Relaxed structures: P63mc BeO(10-10) on P2/c ZnWO4(010)

4 cells of BeO(10-10) on 2 of ZnWO4(010), with [1-213] along [001]; the film is strained by +2.6% and −5.0% in the plane and +0.7% along its normal. The learned potential PET-MAD placed the film on the substrate, for up to three pairs of terminations. DFT then relaxed up to 6 Å on each side of the interface, with the rest of the substrate held and the rest of the film rigid, and the same atoms of each slab alone.

The interface (56 Be, 120 O, 16 W and 16 Zn atoms), relaxed in r2SCAN+rVV10:
208
Lattice="0.0412 4.9081 0 -9.322 0 0 0 0 51.2" pbc="T T F"
O -5.84 2.785 6.535
O -1.179 2.785 6.535
O -8.092 4.588 6.535
O -3.431 4.588 6.535
Zn -4.657 1.235 7.07
Zn 0.004 1.235 7.07
W -6.967 3.686 7.58
W -2.306 3.686 7.58
O -5.961 0.275 8.107
O -1.3 0.275 8.107
O -8.009 2.187 8.107
O -3.348 2.187 8.107
O -5.956 2.75 9.287
O -1.295 2.75 9.287
O -7.971 4.616 9.284
O -3.31 4.616 9.284
W -6.982 1.228 9.756
W -2.321 1.228 9.756
Zn -4.631 3.682 10.501
Zn 0.03 3.682 10.501
O -5.792 0.475 10.854
O -1.131 0.475 10.854
O -8.176 1.979 10.853
O -3.515 1.979 10.853
O -5.77 2.93 12.23
O -1.109 2.93 12.23
O -8.151 4.432 12.23
O -3.49 4.432 12.23
Zn -4.651 1.227 12.549
Zn 0.01 1.227 12.549
W -6.961 3.681 13.341
W -2.3 3.681 13.341
O -5.975 0.316 13.781
O -1.314 0.316 13.781
O -7.988 2.138 13.781
O -3.327 2.138 13.781
O -5.954 2.77 14.98
O -1.293 2.77 14.98
O -7.967 4.592 14.98
O -3.306 4.592 14.98
W -6.981 1.227 15.42
W -2.32 1.227 15.42
Zn -4.63 3.681 16.212
Zn 0.031 3.681 16.212
O -5.791 0.476 16.531
O -1.13 0.476 16.531
O -8.171 1.978 16.531
O -3.51 1.978 16.531
O -5.77 2.93 17.919
O -1.109 2.93 17.919
O -8.151 4.432 17.919
O -3.49 4.432 17.919
Zn -4.651 1.227 18.238
Zn 0.01 1.227 18.238
W -6.961 3.681 19.029
W -2.3 3.681 19.029
O -5.975 0.316 19.47
O -1.314 0.316 19.47
O -7.988 2.138 19.47
O -3.327 2.138 19.47
O -5.954 2.77 20.669
O -1.293 2.77 20.669
O -7.967 4.592 20.669
O -3.306 4.592 20.669
W -6.981 1.227 21.109
W -2.32 1.227 21.109
Zn -4.63 3.681 21.901
Zn 0.031 3.681 21.901
O -5.791 0.476 22.22
O -1.13 0.476 22.22
O -8.171 1.978 22.22
O -3.51 1.978 22.22
O -1.141 2.891 23.604
O -5.735 2.959 23.618
O -3.515 4.401 23.62
O -8.118 4.465 23.601
Zn -4.652 1.225 23.926
Zn 0.01 1.222 23.95
W -2.338 3.618 24.714
W -6.926 3.728 24.712
O -1.35 0.237 25.124
O -7.942 2.2 25.108
O -5.938 0.367 25.197
O -3.357 2.073 25.2
O -1.345 2.685 26.325
O -7.899 4.64 26.329
O -5.871 2.805 26.431
O -3.376 4.539 26.431
W -2.341 1.132 26.838
W -6.935 1.295 26.833
Zn -9.283 3.664 27.223
O -1.088 0.287 27.714
O -8.228 2.11 27.677
Zn -4.577 3.602 27.797
O -3.345 1.918 28.137
O -5.956 0.58 28.158
Be -5.659 0.333 29.822
O -4.741 3.878 29.754
O -2.457 0.193 29.934
Be -3.259 1.501 29.871
O -7.088 2.701 29.932
O -0.128 1.467 29.963
Be -0.929 2.694 30.206
Be -7.886 3.932 30.196
O -7.087 0.228 30.637
Be -1.038 0.367 30.593
O -4.757 1.423 30.573
Be -7.999 1.596 30.584
O -2.428 2.649 30.648
Be -5.647 2.801 30.57
O -0.071 3.904 30.648
Be -3.298 4.04 30.594
O -1.278 0.809 32.223
Be -4.49 0.961 32.175
O -8.251 2.051 32.22
Be -2.17 2.168 32.236
O -5.895 3.277 32.179
O -3.59 4.484 32.184
Be -6.759 4.661 32.224
Be -9.125 3.415 32.274
O -5.921 0.827 32.993
Be -9.161 0.975 32.985
O -3.6 2.033 32.993
Be -6.81 2.207 32.977
O -1.256 3.264 32.998
Be -4.477 3.422 32.98
O -8.218 4.503 32.999
Be -2.149 4.651 32.979
O -2.442 0.199 34.536
O -0.102 1.426 34.536
O -7.083 2.653 34.536
O -4.742 3.88 34.536
Be -5.662 0.355 34.551
Be -3.322 1.582 34.551
Be -0.981 2.809 34.551
Be -7.962 4.036 34.551
O -7.101 0.201 35.347
Be -1.003 0.354 35.332
O -4.761 1.428 35.347
Be -7.984 1.581 35.332
O -2.42 2.655 35.347
Be -5.644 2.808 35.332
O -0.079 3.882 35.347
Be -3.303 4.035 35.332
O -1.272 0.812 36.881
Be -4.492 0.969 36.896
O -8.253 2.04 36.881
Be -2.151 2.196 36.896
O -5.912 3.267 36.881
Be -9.132 3.423 36.896
O -3.572 4.494 36.881
Be -6.792 4.65 36.896
O -5.931 0.814 37.693
Be -9.155 0.968 37.678
O -3.59 2.041 37.693
Be -6.814 2.195 37.678
O -1.249 3.268 37.693
Be -4.473 3.422 37.678
O -8.231 4.495 37.693
Be -2.132 4.649 37.678
O -2.442 0.199 39.227
Be -5.662 0.355 39.242
O -0.102 1.426 39.227
Be -3.322 1.582 39.242
O -7.083 2.653 39.227
Be -0.981 2.809 39.242
O -4.742 3.88 39.227
Be -7.962 4.036 39.242
O -7.101 0.201 40.039
Be -1.003 0.354 40.023
O -4.761 1.428 40.039
Be -7.984 1.581 40.023
O -2.42 2.655 40.039
Be -5.644 2.808 40.023
O -0.079 3.882 40.039
Be -3.303 4.035 40.023
O -1.27 0.82 41.57
Be -4.501 0.976 41.595
O -8.251 2.047 41.57
Be -2.16 2.203 41.595
O -5.91 3.274 41.57
Be -9.141 3.43 41.595
O -3.57 4.501 41.57
Be -6.8 4.657 41.595
Be -9.146 0.958 42.32
Be -6.805 2.185 42.32
Be -4.465 3.412 42.32
Be -2.124 4.639 42.32
O -5.936 0.818 42.371
O -3.596 2.045 42.371
O -1.255 3.272 42.371
O -8.236 4.5 42.371
O -2.433 0.212 43.931
O -0.092 1.439 43.931
O -7.073 2.666 43.931
O -4.732 3.893 43.931
Be -5.68 0.36 44.022
Be -3.339 1.587 44.022
Be -0.999 2.814 44.022
Be -7.98 4.041 44.022
Be -0.931 0.234 44.438
Be -7.912 1.461 44.438
Be -5.571 2.688 44.438
Be -3.23 3.915 44.438
O -7.117 0.219 44.687
O -4.776 1.446 44.687
O -2.436 2.673 44.687
O -0.095 3.9 44.687

The strained slab of P63mc BeO(10-10) alone (56 Be and 56 O atoms), relaxed in r2SCAN+rVV10:
112
Lattice="0.0412 4.9081 0 -9.322 0 0 0 0 28" pbc="T T F"
O -2.453 0.205 6.591
O -0.112 1.432 6.59
O -7.093 2.659 6.591
O -4.753 3.886 6.591
Be -5.587 0.219 6.83
Be -3.247 1.446 6.83
Be -0.906 2.673 6.829
Be -7.887 3.9 6.83
Be -1.015 0.345 7.248
Be -7.997 1.572 7.248
Be -5.656 2.799 7.248
Be -3.315 4.026 7.248
O -7.088 0.195 7.34
O -4.747 1.422 7.34
O -2.407 2.649 7.34
O -0.066 3.876 7.34
O -1.272 0.804 8.911
O -8.253 2.031 8.912
O -5.913 3.258 8.911
O -3.572 4.486 8.911
Be -4.482 0.946 8.957
Be -2.141 2.173 8.957
Be -9.122 3.4 8.957
Be -6.782 4.627 8.957
O -5.926 0.806 9.712
Be -9.161 0.964 9.687
O -3.586 2.033 9.712
Be -6.82 2.191 9.687
O -1.245 3.26 9.712
Be -4.479 3.419 9.687
O -8.226 4.487 9.712
Be -2.138 4.646 9.687
O -2.44 0.187 11.249
O -0.099 1.414 11.249
O -7.08 2.641 11.249
O -4.74 3.868 11.249
Be -5.66 0.343 11.264
Be -3.319 1.57 11.264
Be -0.978 2.797 11.264
Be -7.959 4.024 11.264
Be -1.001 0.342 12.046
Be -7.982 1.569 12.046
Be -5.641 2.796 12.046
Be -3.3 4.023 12.046
O -7.099 0.189 12.061
O -4.758 1.416 12.061
O -2.417 2.643 12.061
O -0.076 3.87 12.061
O -1.27 0.8 13.595
Be -4.489 0.957 13.61
O -8.251 2.027 13.595
Be -2.149 2.184 13.61
O -5.91 3.255 13.595
Be -9.13 3.411 13.61
O -3.569 4.481 13.595
Be -6.789 4.638 13.61
O -5.928 0.802 14.407
Be -9.152 0.956 14.391
O -3.588 2.029 14.407
Be -6.811 2.183 14.391
O -1.247 3.256 14.407
Be -4.471 3.41 14.391
O -8.228 4.483 14.407
Be -2.13 4.637 14.391
O -2.44 0.187 15.94
O -0.099 1.414 15.94
O -7.08 2.641 15.94
O -4.74 3.868 15.94
Be -5.66 0.343 15.955
Be -3.319 1.57 15.955
Be -0.978 2.797 15.955
Be -7.959 4.024 15.955
Be -1.001 0.342 16.737
Be -7.982 1.569 16.737
Be -5.641 2.796 16.737
Be -3.3 4.023 16.737
O -7.099 0.189 16.752
O -4.758 1.416 16.752
O -2.417 2.643 16.752
O -0.076 3.87 16.752
O -1.267 0.808 18.283
Be -4.498 0.964 18.309
O -8.249 2.035 18.283
Be -2.157 2.191 18.309
O -5.908 3.262 18.283
Be -9.138 3.418 18.309
O -3.567 4.489 18.283
Be -6.798 4.645 18.309
Be -9.143 0.946 19.034
Be -6.803 2.173 19.034
Be -4.462 3.4 19.034
Be -2.121 4.627 19.034
O -5.934 0.806 19.084
O -3.593 2.033 19.084
O -1.252 3.26 19.084
O -8.233 4.487 19.084
O -2.43 0.2 20.645
O -0.09 1.427 20.645
O -7.071 2.654 20.645
O -4.73 3.881 20.645
Be -5.678 0.348 20.736
Be -3.337 1.575 20.736
Be -0.996 2.802 20.736
Be -7.977 4.029 20.736
Be -0.928 0.222 21.151
Be -7.909 1.449 21.151
Be -5.568 2.676 21.151
Be -3.228 3.903 21.151
O -7.114 0.207 21.4
O -4.774 1.434 21.4
O -2.433 2.661 21.4
O -0.092 3.888 21.4
